Relaxed point defects in ZrSn3O8 (P-421m)

Each is one defect in a periodic cell, named by the atoms that it adds and removes. Nearby atoms may have rearranged, and its site needn't be the most stable one. Unless it was free, the lattice is the bulk crystal's, which may come from another functional.

O in place of one Sn atom (O129Sn47Zr16, charge -1, atomic moments summing to 0.9 μB), loosely relaxed in r2SCAN:
192
Lattice="9.5772 0 0 0 9.5772 0 0 0 25.7341" pbc="T T T"
O 3.323 5.714 0.739
O 3.399 0.834 0.795
O 8.098 0.933 0.757
Zr 4.812 2.343 0.822
O 1.494 3.882 0.815
O 6.204 3.86 0.777
O 8.065 5.748 0.799
Zr -0.001 7.137 0.822
Zr 4.837 7.224 0.825
O 1.525 8.536 0.766
O 6.264 8.655 0.849
Zr 0.001 2.406 0.927
O 0.979 1.331 2.242
O 8.594 3.354 2.312
Zr 2.5 4.857 2.326
O 5.642 6.171 2.449
Zr 2.363 9.555 2.415
Zr 7.336 0.123 2.532
O 5.736 1.493 2.491
O 3.821 3.282 2.485
Zr 7.218 4.712 2.458
O 0.916 6.177 2.522
O 3.803 7.994 2.487
O 8.71 8.105 2.462
O 3.357 0.911 4.078
O 8.108 0.859 4.148
Sn 4.798 2.389 4.095
O 6.203 3.866 4.113
O 3.28 5.648 4.12
O 8.084 5.755 4.091
Sn 4.819 7.136 4.058
Sn 9.562 7.176 4.094
O 1.451 8.634 4.127
O 6.225 8.599 4.069
O 1.519 3.605 4.234
O 0.725 2.474 4.454
O 1.14 1.768 5.635
Sn 2.476 9.522 5.643
O 5.69 1.448 5.712
O 3.851 3.333 5.711
Sn 7.178 4.792 5.686
O 0.935 6.22 5.697
O 5.694 6.222 5.702
O 3.862 8.05 5.682
O 8.631 8.081 5.703
Sn 7.177 9.572 5.661
O 8.602 3.411 5.799
Sn 2.449 4.831 5.78
O 1.419 8.72 7.233
O 3.3 0.942 7.257
O 8.144 0.928 7.281
Sn 4.789 2.405 7.286
Sn 9.48 2.5 7.295
O 1.458 3.901 7.33
O 6.214 3.891 7.322
O 8.072 5.767 7.321
Sn 4.818 7.2 7.29
Sn 9.564 7.188 7.278
O 6.258 8.665 7.287
O 3.348 5.747 7.354
O 0.906 1.517 8.844
Sn 2.361 0.034 8.854
Sn 7.194 0.021 8.87
O 5.714 1.471 8.884
O 3.838 3.322 8.891
O 8.611 3.366 8.936
Sn 2.39 4.804 8.917
Sn 7.152 4.825 8.894
O 0.941 6.291 8.884
O 5.706 6.292 8.907
O 3.837 8.145 8.868
O 8.653 8.136 8.885
O 8.112 0.945 10.478
O 3.301 0.951 10.462
Sn 4.779 2.404 10.476
Sn 9.57 2.409 10.481
O 1.45 3.878 10.497
O 6.227 3.884 10.489
O 3.319 5.74 10.497
O 8.1 5.744 10.488
Sn 4.767 7.225 10.476
Sn 9.567 7.203 10.475
O 1.445 8.681 10.462
O 6.247 8.673 10.47
Sn 2.382 0.02 12.063
Sn 7.174 0.013 12.067
O 0.921 1.481 12.072
O 5.707 1.474 12.069
O 3.845 3.332 12.074
O 8.633 3.338 12.076
Sn 2.387 4.804 12.084
Sn 7.169 4.808 12.074
O 0.927 6.274 12.069
O 5.707 6.28 12.068
O 3.844 8.137 12.074
O 8.641 8.13 12.072
O 3.314 0.942 13.661
O 8.102 0.941 13.664
Sn 4.78 2.404 13.666
Sn 9.564 2.408 13.668
O 1.453 3.872 13.67
O 6.241 3.873 13.666
O 3.318 5.731 13.671
O 8.104 5.731 13.667
Sn 4.782 7.196 13.666
Sn 9.569 7.195 13.665
O 1.455 8.661 13.659
O 6.245 8.66 13.663
Sn 2.386 0.008 15.258
Sn 7.176 0.008 15.262
O 0.919 1.472 15.256
O 5.71 1.472 15.255
O 3.851 3.331 15.258
O 8.637 3.331 15.262
Sn 2.386 4.796 15.265
Sn 7.175 4.796 15.264
O 0.923 6.262 15.256
O 5.712 6.262 15.256
O 3.852 8.122 15.257
O 8.64 8.121 15.257
O 3.315 0.935 16.848
O 1.457 3.861 16.849
O 1.457 8.652 16.847
O 6.248 8.651 16.85
O 8.105 0.932 16.852
Sn 4.781 2.398 16.856
Sn 9.57 2.396 16.861
O 6.245 3.864 16.851
O 3.318 5.722 16.851
O 8.105 5.722 16.852
Sn 4.783 7.188 16.856
Sn 9.57 7.187 16.856
O 0.922 1.462 18.445
O 5.713 1.462 18.439
O 3.851 3.322 18.443
O 8.64 3.322 18.447
Sn 2.388 4.786 18.449
O 0.923 6.251 18.438
O 5.714 6.254 18.44
O 3.853 8.115 18.441
O 8.641 8.112 18.444
Sn 2.388 0.001 18.452
Sn 7.178 -0.001 18.456
Sn 7.177 4.788 18.456
O 3.327 0.924 20.035
O 8.107 0.929 20.04
Sn 4.786 2.386 20.047
O 6.244 3.848 20.034
O 1.453 3.852 20.029
O 3.321 5.721 20.028
O 8.113 5.716 20.038
Sn 4.785 7.182 20.049
Sn 9.573 7.176 20.048
O 1.46 8.632 20.031
O 6.243 8.642 20.038
Sn 9.569 2.389 20.059
O 0.932 1.436 21.624
O 5.726 1.45 21.631
O 3.844 3.324 21.621
O 8.627 3.32 21.637
Sn 2.392 4.784 21.623
Sn 7.177 4.776 21.643
O 0.933 6.234 21.63
O 5.72 6.228 21.617
O 3.843 8.106 21.631
O 8.638 8.117 21.624
Sn 2.389 9.563 21.638
Sn 7.178 9.569 21.648
O 3.329 0.9 23.229
O 1.471 3.834 23.203
O 6.234 3.863 23.243
O 3.32 5.683 23.238
O 8.081 5.724 23.235
O 1.469 8.626 23.239
O 6.265 8.624 23.237
O 8.104 0.894 23.255
Zr 4.776 2.385 23.28
Zr 9.564 2.352 23.312
Zr 4.792 7.155 23.288
Zr 9.56 7.173 23.281
O 0.967 1.462 24.884
O 5.718 1.452 24.893
O 3.833 3.272 24.919
O 8.668 3.345 24.875
Zr 2.353 4.724 24.859
Zr 7.188 4.761 24.918
O 0.899 6.201 24.888
O 5.724 6.255 24.911
O 3.884 8.102 24.891
O 8.664 8.094 24.927
Zr 7.164 9.535 24.94
Zr 2.387 9.565 24.902

Zr in place of one O atom (O127Sn48Zr17, charge +2), loosely relaxed in r2SCAN:
192
Lattice="9.5772 0 0 0 9.5772 0 0 0 25.7341" pbc="T T T"
O 3.293 0.932 0.816
O 8.123 0.949 0.795
Zr 0.02 2.4 0.782
Zr 4.765 2.394 0.79
O 1.497 3.854 0.801
O 6.245 3.86 0.806
O 3.322 5.727 0.836
O 8.08 5.742 0.784
Zr 4.805 7.192 0.784
Zr 9.557 7.188 0.788
O 1.465 8.631 0.792
O 6.293 8.644 0.818
Zr 7.218 0.031 2.406
O 5.715 1.462 2.443
Zr 2.384 4.771 2.413
Zr 7.185 4.808 2.382
O 3.889 8.149 2.441
Zr 2.351 9.552 2.402
O 0.916 1.472 2.481
O 3.847 3.314 2.491
O 8.7 3.387 2.464
O 0.87 6.19 2.474
O 5.717 6.269 2.474
O 8.7 8.152 2.494
O 3.365 0.907 4.046
Sn 4.798 2.351 4.042
O 6.222 3.818 4.035
Sn 4.81 7.254 4.028
O 8.056 1.078 4.094
Sn 0.004 2.46 4.059
O 3.336 5.806 4.074
O 8.055 5.77 4.083
Sn 9.568 7.131 4.063
O 1.561 8.447 4.088
O 6.27 8.679 4.079
O 1.502 3.878 4.187
O 0.895 1.194 5.41
Sn 7.186 0.056 5.644
Sn 7.018 4.803 5.599
O 5.694 6.297 5.645
O 8.65 8.173 5.61
Sn 2.479 9.523 5.602
O 5.703 1.45 5.703
O 3.921 3.318 5.682
O 8.688 3.573 5.669
Sn 2.611 4.867 5.684
O 3.932 8.156 5.695
O 0.785 6.128 5.876
O 8.186 0.839 7.29
O 3.205 1.008 7.285
Sn 0.407 1.799 7.281
Sn 4.795 2.368 7.286
O 6.24 3.876 7.286
Zr 0.076 4.475 7.282
O 3.468 5.83 7.279
O 8.017 5.793 7.284
Sn 4.891 7.262 7.281
Sn 9.469 7.479 7.293
O 6.346 8.657 7.28
O 1.418 8.804 7.284
O 0.743 6.175 8.714
Sn 2.548 4.777 8.842
Sn 7.169 0.043 8.927
O 5.7 1.443 8.87
O 3.948 3.302 8.902
O 8.705 3.568 8.896
O 5.699 6.302 8.914
O 3.935 8.153 8.868
Sn 7.023 4.804 8.963
O 8.635 8.182 8.968
Sn 2.475 9.52 8.96
O 0.891 1.205 9.152
O 1.492 3.857 10.443
O 3.301 5.757 10.447
O 3.351 0.894 10.525
O 8.039 1.047 10.486
Sn 4.801 2.347 10.532
Sn 9.57 2.439 10.522
O 6.24 3.822 10.533
O 8.039 5.755 10.496
Sn 9.564 7.135 10.504
Sn 4.784 7.22 10.528
O 1.565 8.474 10.486
O 6.256 8.671 10.499
Sn 7.197 0.011 12.107
O 0.908 1.444 12.08
O 5.716 1.45 12.111
O 3.856 3.323 12.07
O 8.664 3.363 12.095
Sn 2.392 4.78 12.08
Sn 7.175 4.796 12.127
O 0.89 6.2 12.074
O 5.696 6.24 12.077
O 3.863 8.124 12.101
O 8.677 8.141 12.062
Sn 2.364 9.554 12.111
O 3.303 0.932 13.673
O 8.115 0.938 13.681
Sn 0.007 2.392 13.694
Sn 4.772 2.393 13.695
O 1.476 3.842 13.667
O 6.245 3.854 13.685
O 3.314 5.721 13.657
O 8.093 5.741 13.686
Sn 4.789 7.179 13.695
Sn 9.567 7.182 13.686
O 1.459 8.627 13.684
O 6.27 8.63 13.673
Sn 7.178 -0.001 15.28
O 0.928 1.457 15.273
O 5.71 1.457 15.267
O 3.854 3.328 15.271
O 8.649 3.331 15.265
Sn 2.39 4.79 15.271
Sn 7.178 4.785 15.287
O 0.922 6.245 15.26
O 5.711 6.244 15.271
O 3.858 8.116 15.267
O 8.647 8.119 15.268
Sn 2.394 9.576 15.283
O 3.324 0.931 16.863
O 8.108 0.936 16.86
Sn 4.786 2.392 16.867
Sn 9.575 2.396 16.866
O 1.461 3.858 16.857
O 6.251 3.852 16.865
O 3.319 5.723 16.855
O 8.111 5.721 16.862
Sn 4.785 7.183 16.867
Sn 9.576 7.181 16.862
O 1.464 8.641 16.861
O 6.249 8.644 16.862
Sn 2.392 4.789 18.45
O 8.644 8.116 18.449
Sn 2.392 0 18.454
Sn 7.182 0 18.453
O 0.93 1.462 18.451
O 5.718 1.461 18.454
O 3.855 3.328 18.451
O 8.644 3.328 18.453
Sn 7.181 4.788 18.455
O 5.718 6.249 18.451
O 0.93 6.251 18.451
O 3.855 8.116 18.453
O 3.325 0.938 20.046
O 8.12 0.936 20.045
Sn 0.001 2.395 20.038
Sn 4.786 2.395 20.039
O 1.46 3.853 20.045
O 6.245 3.854 20.046
O 3.329 5.724 20.044
O 8.116 5.727 20.044
Sn 4.789 7.183 20.037
Sn 9.575 7.185 20.037
O 1.455 8.644 20.045
O 6.25 8.641 20.047
Sn 2.39 0 21.624
Sn 7.187 0.004 21.625
O 0.939 1.46 21.643
O 5.727 1.454 21.636
O 3.847 3.333 21.642
O 8.641 3.339 21.636
Sn 2.393 4.79 21.624
Sn 7.183 4.791 21.622
O 0.937 6.243 21.636
O 5.728 6.246 21.639
O 3.849 8.127 21.634
O 8.639 8.123 21.643
O 3.318 0.92 23.245
O 8.104 0.937 23.249
Zr 4.787 2.388 23.249
O 6.261 3.856 23.238
O 3.315 5.726 23.242
O 8.104 5.711 23.248
Zr 4.791 7.194 23.244
O 1.473 8.649 23.248
O 6.261 8.662 23.249
Zr 0.002 2.408 23.251
O 1.473 3.878 23.257
Zr 0.002 7.177 23.252
Zr 2.397 0.003 24.872
Zr 7.184 0.008 24.875
O 0.932 1.471 24.907
O 5.701 1.461 24.923
O 3.865 3.332 24.905
O 8.655 3.333 24.92
Zr 2.412 4.813 24.877
Zr 7.167 4.777 24.865
O 5.704 6.249 24.902
O 0.925 6.256 24.926
O 3.871 8.12 24.916
O 8.651 8.117 24.909

Zr in place of one O atom (O127Sn48Zr17, charge +4), loosely relaxed in r2SCAN:
192
Lattice="9.5772 0 0 0 9.5772 0 0 0 25.7341" pbc="T T T"
O 8.144 0.945 0.799
O 3.296 0.95 0.827
Zr 0.034 2.397 0.759
Zr 4.772 2.406 0.77
O 1.498 3.857 0.781
O 6.269 3.858 0.84
O 3.336 5.728 0.833
O 8.107 5.728 0.793
Zr 4.831 7.184 0.771
Zr 9.566 7.195 0.755
O 6.304 8.648 0.833
O 1.455 8.651 0.81
Zr 7.24 0.046 2.376
Zr 2.38 4.774 2.352
Zr 7.219 4.81 2.368
O 3.876 8.146 2.441
Zr 2.373 9.559 2.384
O 0.939 1.479 2.507
O 5.73 1.455 2.45
O 3.857 3.331 2.509
O 8.727 3.381 2.502
O 0.887 6.213 2.49
O 5.755 6.265 2.504
O 8.667 8.121 2.502
Sn 4.813 2.344 4.02
O 3.337 5.831 4.015
Sn 9.574 7.16 4.042
Sn 4.796 7.261 4.011
O 3.349 0.937 4.073
Sn 0.048 2.441 4.058
O 6.288 3.767 4.062
O 1.483 8.573 4.147
O 6.25 8.667 4.054
O 8.116 1.044 4.159
O 1.498 3.909 4.199
O 8.131 5.685 4.189
Sn 2.48 0.009 5.634
Sn 7.1 0.005 5.616
O 0.994 1.462 5.649
Sn 2.694 4.843 5.585
Sn 6.971 4.797 5.611
O 8.603 8.164 5.592
O 5.714 1.454 5.698
O 3.971 3.318 5.687
O 5.607 6.247 5.658
O 3.887 8.139 5.689
O 8.837 3.448 5.905
O 0.831 6.192 5.859
Zr 0.102 4.869 7.206
O 8.123 0.713 7.305
O 3.306 0.963 7.293
Sn 0.039 1.968 7.313
Sn 4.814 2.343 7.288
O 6.288 3.826 7.283
O 3.354 5.748 7.278
O 7.933 5.859 7.296
Sn 4.792 7.223 7.285
Sn 9.417 7.707 7.316
O 6.291 8.605 7.279
O 1.455 8.819 7.292
O 8.828 3.464 8.68
O 0.701 6.235 8.668
Sn 2.481 0.001 8.941
O 5.704 1.443 8.882
O 3.989 3.291 8.899
Sn 2.512 4.644 8.887
O 5.636 6.252 8.9
O 3.892 8.135 8.878
O 0.971 1.434 8.972
Sn 7.004 4.79 8.952
O 8.571 8.181 9.019
Sn 7.053 9.549 8.968
O 8.059 1.002 10.442
O 3.25 5.725 10.429
O 8.099 5.673 10.439
O 1.487 8.573 10.434
O 3.327 0.919 10.519
Sn 9.572 2.409 10.538
O 1.459 3.844 10.49
O 6.297 3.77 10.508
Sn 9.561 7.146 10.529
Sn 4.733 7.175 10.532
O 6.206 8.634 10.539
Sn 4.807 2.34 10.553
Sn 7.196 0.002 12.126
O 0.902 1.426 12.068
O 5.723 1.44 12.107
O 3.872 3.333 12.064
O 8.655 3.339 12.079
Sn 2.391 4.777 12.112
Sn 7.181 4.784 12.129
O 0.906 6.221 12.066
O 5.689 6.212 12.053
O 3.822 8.088 12.088
O 8.648 8.115 12.062
Sn 2.362 9.546 12.118
O 3.305 0.928 13.66
O 8.12 0.928 13.678
Sn 0.007 2.383 13.706
Sn 4.774 2.389 13.707
O 1.47 3.837 13.668
O 6.251 3.844 13.676
O 3.317 5.715 13.663
O 8.1 5.729 13.67
Sn 4.791 7.17 13.698
Sn 9.565 7.178 13.703
O 1.447 8.63 13.678
O 6.261 8.623 13.669
O 0.933 1.453 15.269
O 5.712 1.451 15.263
O 3.853 3.324 15.269
O 8.649 3.326 15.26
Sn 2.39 4.784 15.285
Sn 7.18 4.78 15.291
O 0.924 6.239 15.258
O 5.716 6.239 15.263
O 3.859 8.111 15.258
O 8.641 8.111 15.267
Sn 2.397 9.571 15.287
Sn 7.175 9.569 15.29
O 3.329 0.927 16.859
O 8.11 0.932 16.857
Sn 4.789 2.388 16.872
Sn 9.575 2.391 16.869
O 6.252 3.847 16.861
O 1.461 3.853 16.858
O 3.322 5.721 16.854
O 8.114 5.716 16.858
Sn 0.001 7.178 16.868
Sn 4.786 7.179 16.867
O 1.466 8.635 16.857
O 6.247 8.639 16.862
O 0.933 1.457 18.449
O 5.721 6.245 18.448
O 8.646 8.115 18.448
O 5.722 1.458 18.454
O 3.857 3.326 18.45
O 8.645 3.325 18.451
Sn 2.396 4.787 18.45
Sn 7.183 4.785 18.454
O 0.934 6.247 18.45
O 3.856 8.113 18.451
Sn 2.395 9.574 18.453
Sn 7.184 9.575 18.453
O 3.329 0.938 20.046
O 8.125 0.935 20.045
Sn 0.004 2.392 20.032
Sn 4.789 2.394 20.034
O 1.463 3.848 20.043
O 6.247 3.853 20.048
O 3.335 5.722 20.043
O 8.12 5.727 20.044
Sn 0 7.183 20.031
Sn 4.793 7.181 20.032
O 1.457 8.641 20.047
O 6.254 8.637 20.048
Sn 2.395 -0.001 21.617
Sn 7.192 0.004 21.616
O 0.944 1.457 21.646
O 5.732 1.452 21.637
O 3.851 3.332 21.646
O 8.647 3.339 21.638
Sn 2.397 4.787 21.611
Sn 7.189 4.791 21.615
O 0.94 6.24 21.635
O 5.737 6.248 21.646
O 3.856 8.128 21.636
O 8.642 8.123 21.645
Zr 0.007 2.406 23.234
Zr 4.795 2.386 23.232
O 6.272 3.852 23.241
O 3.322 5.732 23.232
Zr 0.007 7.177 23.231
Zr 4.797 7.198 23.23
O 3.326 0.918 23.251
O 8.108 0.937 23.251
O 1.48 3.879 23.257
O 8.114 5.704 23.257
O 1.483 8.647 23.254
O 6.264 8.666 23.251
Zr 2.426 4.821 24.841
Zr 7.175 4.768 24.849
Zr 7.186 0.009 24.854
O 0.942 1.469 24.911
O 5.711 1.466 24.935
O 3.885 3.346 24.908
O 8.659 3.323 24.93
O 5.717 6.244 24.908
O 0.941 6.266 24.928
O 3.885 8.12 24.935
O 8.651 8.115 24.909
Zr 2.406 9.576 24.858

Zr in place of one O atom (O127Sn48Zr17, charge +6), loosely relaxed in r2SCAN:
192
Lattice="9.5772 0 0 0 9.5772 0 0 0 25.7341" pbc="T T T"
Zr 4.824 2.323 0.717
Zr 9.565 2.451 0.733
Zr 0.035 7.094 0.729
Zr 4.78 7.239 0.715
O 6.24 8.695 0.732
O 3.324 0.922 0.765
O 6.318 3.769 0.84
O 1.413 3.956 0.825
O 3.276 5.806 0.83
O 8.021 1.078 0.926
O 8.178 5.597 0.892
O 1.563 8.502 0.933
Zr 2.525 4.735 2.309
O 8.58 8.157 2.292
Zr 7.037 9.575 2.338
Zr 2.523 0.017 2.372
O 0.993 1.468 2.382
Zr 7.033 4.765 2.375
O 5.636 1.433 2.543
O 3.929 3.343 2.482
O 5.725 6.262 2.458
O 4.025 8.236 2.493
O 8.853 3.483 2.872
O 0.729 6.116 2.85
O 3.351 5.885 3.907
Sn 9.37 7.69 4.001
O 8.163 0.717 4.126
Sn 0.121 1.944 4.07
Sn 4.758 2.361 4.118
O 6.24 3.82 4.142
Sn 4.841 7.247 4.056
O 6.356 8.54 4.141
O 1.417 8.802 4.112
O 3.272 0.972 4.161
O 1.753 3.763 4.209
O 7.927 5.905 4.235
Zr 0.055 4.814 4.357
Sn 2.912 5.03 5.605
O 5.693 1.433 5.703
O 8.778 3.391 5.678
O 5.372 6.076 5.735
O 3.841 8.056 5.7
Sn 7.086 9.531 5.742
O 0.963 1.472 5.825
O 3.92 3.333 5.777
Sn 6.915 4.772 5.797
O 0.989 6.007 5.771
O 8.677 8.139 5.795
Sn 2.448 9.547 5.756
O 8.036 5.717 7.23
O 3.343 0.881 7.324
O 7.986 0.887 7.299
Sn 9.393 2.243 7.345
Sn 0.017 7.127 7.347
O 1.491 8.577 7.293
O 6.247 8.586 7.318
Sn 4.802 2.306 7.377
O 6.283 3.741 7.377
O 3.24 5.703 7.417
Sn 4.753 7.23 7.391
O 0.968 1.529 8.828
O 8.762 3.417 8.833
O 5.698 1.405 8.936
O 3.794 3.308 8.861
Sn 7.185 4.806 8.949
O 0.9 6.122 8.879
O 5.675 6.221 8.895
O 3.838 8.097 8.948
O 8.662 8.074 8.882
Sn 2.382 9.562 8.944
Sn 7.169 9.516 8.97
Sn 2.496 4.861 9.114
O 8.14 0.938 10.449
O 3.297 0.94 10.486
Sn 0.025 2.4 10.529
Sn 4.783 2.377 10.548
O 1.499 3.85 10.523
O 6.262 3.831 10.471
O 8.106 5.723 10.491
Sn 9.57 7.172 10.544
O 1.444 8.635 10.476
O 6.287 8.619 10.523
O 3.366 5.762 10.613
Sn 4.827 7.199 10.576
Sn 7.211 0.016 12.134
O 0.935 1.457 12.076
O 5.731 1.451 12.084
O 3.868 3.332 12.089
O 8.66 3.329 12.066
Sn 7.183 4.774 12.127
O 0.936 6.237 12.083
O 5.738 6.242 12.108
O 3.876 8.135 12.102
O 8.657 8.124 12.086
Sn 2.396 9.571 12.125
Sn 2.402 4.786 12.194
O 3.327 0.938 13.678
O 8.126 0.943 13.686
Sn 0.005 2.391 13.702
Sn 4.797 2.385 13.708
O 1.465 3.845 13.71
O 6.263 3.839 13.682
O 3.338 5.732 13.716
O 8.127 5.712 13.676
Sn 0.003 7.179 13.705
Sn 4.804 7.193 13.718
O 1.468 8.637 13.679
O 6.269 8.648 13.68
Sn 2.402 -0.001 15.285
O 0.939 1.455 15.269
O 5.727 1.454 15.276
O 3.864 3.329 15.273
O 8.653 3.327 15.271
Sn 2.404 4.79 15.31
Sn 7.193 4.786 15.285
O 0.939 6.245 15.274
O 5.736 6.249 15.278
O 3.87 8.124 15.281
O 8.65 8.117 15.27
Sn 7.189 9.574 15.289
O 3.331 0.937 16.869
O 8.126 0.931 16.866
Sn 0.009 2.39 16.854
Sn 4.794 2.394 16.858
O 1.47 3.849 16.878
O 6.257 3.853 16.867
O 3.341 5.723 16.88
O 8.125 5.722 16.868
Sn 0.005 7.184 16.855
Sn 4.802 7.182 16.864
O 1.468 8.641 16.867
O 6.262 8.639 16.872
Sn 7.194 0.001 18.439
Sn 2.404 4.787 18.445
Sn 7.191 4.786 18.438
Sn 2.4 9.574 18.44
O 0.942 1.455 18.457
O 5.734 1.457 18.453
O 3.864 3.33 18.462
O 8.649 3.327 18.451
O 0.946 6.246 18.452
O 5.734 6.246 18.464
O 3.863 8.12 18.457
O 8.653 8.119 18.458
Sn 0.005 2.397 20.002
Sn 4.802 2.385 20.007
Sn 0.014 7.175 20.003
Sn 4.795 7.19 20.009
O 3.352 0.927 20.056
O 8.118 0.951 20.057
O 6.265 3.832 20.057
O 1.455 3.862 20.056
O 3.334 5.742 20.057
O 8.144 5.707 20.057
O 1.48 8.624 20.063
O 6.244 8.65 20.055
Sn 7.183 0.004 21.595
O 0.969 1.461 21.622
O 3.848 3.332 21.63
Sn 2.403 4.797 21.59
Sn 7.194 4.774 21.597
O 5.756 6.247 21.629
O 8.629 8.115 21.619
Sn 2.416 9.575 21.602
O 5.717 1.445 21.681
O 8.663 3.333 21.676
O 0.939 6.24 21.675
O 3.886 8.137 21.681
O 8.174 0.896 23.222
Zr 0.057 2.378 23.185
Zr 4.751 2.407 23.198
O 3.366 5.703 23.234
Zr 4.86 7.176 23.195
Zr 9.543 7.202 23.182
O 1.431 8.68 23.235
O 3.264 0.943 23.312
O 1.53 3.838 23.267
O 6.244 3.877 23.257
O 8.08 5.731 23.271
O 6.336 8.641 23.302
Zr 7.269 0.068 24.829
Zr 2.432 4.824 24.794
Zr 7.192 4.767 24.824
Zr 2.343 9.505 24.844
O 5.753 1.477 24.877
O 8.656 3.311 24.878
O 0.942 6.254 24.866
O 3.847 8.096 24.877
O 0.874 1.428 25.015
O 3.891 3.355 24.986
O 5.723 6.23 24.974
O 8.706 8.122 25.012

Zr in place of one O atom (O127Sn48Zr17, charge +3, atomic moments summing to 0.8 μB), loosely relaxed in r2SCAN:
192
Lattice="9.5772 0 0 0 9.5772 0 0 0 25.7341" pbc="T T T"
O 3.29 0.94 0.818
O 8.128 0.949 0.805
Zr 0.023 2.398 0.77
Zr 4.766 2.4 0.784
O 1.495 3.857 0.788
O 6.248 3.865 0.819
O 3.325 5.73 0.835
O 8.085 5.74 0.785
Zr 4.811 7.194 0.778
Zr 9.559 7.192 0.776
O 1.462 8.639 0.803
O 6.296 8.648 0.819
Zr 7.216 0.032 2.396
O 5.716 1.458 2.447
Zr 2.378 4.772 2.38
Zr 7.191 4.817 2.372
O 3.889 8.157 2.444
Zr 2.36 9.559 2.393
O 0.926 1.482 2.492
O 3.841 3.316 2.499
O 8.707 3.397 2.469
O 0.871 6.196 2.483
O 5.734 6.279 2.482
O 8.685 8.143 2.496
Sn 4.8 2.35 4.033
Sn 0.004 2.462 4.044
O 6.232 3.805 4.037
O 3.342 5.825 4.034
Sn 4.81 7.26 4.021
O 3.368 0.91 4.059
O 8.078 1.064 4.114
O 8.072 5.751 4.122
Sn 9.563 7.144 4.052
O 1.534 8.484 4.112
O 6.268 8.673 4.086
O 1.494 3.892 4.193
O 0.94 1.29 5.464
Sn 7.168 0.043 5.641
Sn 7 4.793 5.594
Sn 2.639 4.871 5.612
O 8.656 8.174 5.617
Sn 2.487 9.535 5.606
O 5.705 1.453 5.703
O 3.922 3.32 5.687
O 8.706 3.532 5.723
O 5.653 6.267 5.655
O 3.909 8.13 5.705
O 0.804 6.11 5.894
O 8.17 0.84 7.293
O 3.226 0.998 7.288
Sn 0.347 1.803 7.292
Sn 4.799 2.361 7.286
O 6.25 3.866 7.285
Zr 0.047 4.558 7.258
O 3.401 5.77 7.281
O 7.992 5.822 7.288
Sn 4.859 7.233 7.282
Sn 9.48 7.508 7.297
O 6.331 8.64 7.28
O 1.413 8.831 7.288
O 0.75 6.155 8.699
O 8.733 3.53 8.836
Sn 7.146 0.024 8.93
O 5.697 1.441 8.872
O 3.945 3.3 8.898
Sn 2.547 4.758 8.899
O 5.669 6.273 8.906
O 3.915 8.127 8.863
Sn 7.015 4.792 8.964
O 8.638 8.18 8.968
Sn 2.488 9.53 8.958
O 0.93 1.283 9.116
O 3.351 0.896 10.522
O 8.052 1.027 10.47
Sn 4.802 2.344 10.538
Sn 9.563 2.437 10.535
O 6.254 3.805 10.527
O 1.483 3.86 10.459
O 8.057 5.728 10.473
O 3.296 5.759 10.467
Sn 9.561 7.14 10.513
Sn 4.781 7.213 10.533
O 1.541 8.505 10.467
O 6.252 8.658 10.498
Sn 7.197 0.007 12.111
O 0.909 1.445 12.073
O 5.719 1.446 12.107
O 3.859 3.324 12.066
O 8.661 3.361 12.093
Sn 2.394 4.78 12.104
Sn 7.175 4.795 12.129
O 0.896 6.206 12.07
O 5.699 6.237 12.072
O 3.856 8.118 12.096
O 8.667 8.131 12.06
Sn 2.365 9.554 12.115
O 3.304 0.932 13.669
O 8.118 0.935 13.676
Sn 0.007 2.387 13.702
Sn 4.774 2.391 13.7
O 1.472 3.841 13.671
O 6.247 3.852 13.681
O 3.317 5.722 13.664
O 8.096 5.737 13.681
Sn 4.791 7.18 13.699
Sn 9.567 7.181 13.693
O 1.456 8.629 13.68
O 6.268 8.63 13.669
O 0.93 1.455 15.273
O 5.712 1.455 15.265
O 3.854 3.327 15.27
O 8.649 3.329 15.264
Sn 2.391 4.788 15.281
Sn 7.179 4.784 15.29
O 0.924 6.243 15.259
O 5.714 6.243 15.269
O 3.859 8.116 15.265
O 8.646 8.118 15.267
Sn 2.395 9.575 15.286
Sn 7.179 9.575 15.283
O 3.326 0.931 16.862
O 8.109 0.935 16.859
Sn 4.788 2.391 16.869
Sn 9.575 2.394 16.868
O 1.461 3.856 16.859
O 6.252 3.85 16.864
O 3.321 5.723 16.857
O 8.113 5.72 16.861
Sn 0 7.181 16.864
Sn 4.786 7.183 16.868
O 1.466 8.639 16.86
O 6.25 8.643 16.861
O 8.645 8.117 18.449
Sn 2.394 -0.001 18.454
Sn 7.182 0 18.453
O 0.931 1.459 18.451
O 5.72 1.46 18.454
O 3.856 3.328 18.451
O 8.644 3.328 18.453
Sn 2.394 4.789 18.451
Sn 7.182 4.788 18.455
O 0.931 6.249 18.451
O 5.72 6.248 18.451
O 3.856 8.116 18.453
O 3.326 0.939 20.047
O 8.121 0.936 20.046
Sn 0.002 2.394 20.035
Sn 4.786 2.395 20.037
O 1.461 3.851 20.045
O 6.245 3.854 20.048
O 3.332 5.725 20.045
O 8.116 5.728 20.045
Sn 4.791 7.183 20.035
Sn 9.576 7.185 20.035
O 1.456 8.643 20.047
O 6.252 8.64 20.048
Sn 2.391 0.001 21.621
Sn 7.188 0.004 21.622
O 0.941 1.46 21.645
O 5.727 1.453 21.637
O 3.848 3.333 21.644
O 8.643 3.341 21.635
Sn 2.395 4.789 21.618
Sn 7.184 4.792 21.619
O 0.937 6.242 21.636
O 5.731 6.249 21.643
O 3.853 8.129 21.635
O 8.64 8.124 21.644
O 3.32 0.92 23.249
O 8.104 0.94 23.248
Zr 0.002 2.411 23.241
Zr 4.79 2.387 23.242
O 6.264 3.855 23.238
O 3.317 5.731 23.236
Zr 0.003 7.177 23.243
Zr 4.793 7.2 23.238
O 1.477 8.647 23.248
O 1.475 3.88 23.257
O 8.106 5.709 23.252
O 6.264 8.666 23.253
Zr 2.397 0.001 24.864
Zr 7.188 0.014 24.867
O 0.929 1.469 24.907
O 5.705 1.466 24.93
O 3.872 3.339 24.907
O 8.653 3.329 24.924
Zr 2.42 4.82 24.858
Zr 7.166 4.775 24.856
O 5.704 6.249 24.905
O 0.93 6.262 24.927
O 3.873 8.121 24.922
O 8.655 8.121 24.91
